Relaxed crystal structures

AcSI (P21/c), relaxed in r2SCAN:
{"group": "P2_1/c", "cell": {"a": 7.791, "b": 7.513, "c": 7.224, "beta": 94.41}, "sites": [["Ac", "4e", 0.3222, 0.0226, 0.2303], ["S", "4e", 0.4681, 0.7546, 0.4975], ["I", "4e", 0.11, 0.4245, 0.2597]]}

AcSI (R-3m), relaxed in r2SCAN:
{"group": "R-3m", "cell": {"a": 4.916, "c": 34.304}, "sites": [["Ac", "6c", 0, 0, 0.1117], ["S", "6c", 0, 0, 0.1986], ["I", "6c", 0, 0, 0.3857]]}

Ra2SI2 (P-3m1), relaxed in r2SCAN:
{"group": "P-3m1", "cell": {"a": 4.956, "c": 11.225}, "sites": [["S", "1a", 0, 0, 0], ["Ra", "2d", "1/3", "2/3", 0.1614], ["I", "2d", "2/3", "1/3", 0.3415]]}

AcSI (Pnma), relaxed in r2SCAN:
{"group": "Pnma", "cell": {"a": 8.503, "b": 4.907, "c": 9.16}, "sites": [["Ac", "4c", 0.3043, 0.25, 0.1111], ["S", "4c", 0.1512, 0.25, 0.4261], ["I", "4c", 0.0216, 0.25, 0.8359]]}

AcSI (P4/nmm), relaxed in r2SCAN:
{"group": "P4/nmm", "origin": 2, "cell": {"a": 5.006, "c": 8.115}, "sites": [["S", "2a", 0.75, 0.25, 0], ["Ac", "2c", 0.25, 0.25, 0.1889], ["I", "2c", 0.25, 0.25, 0.6241]]}
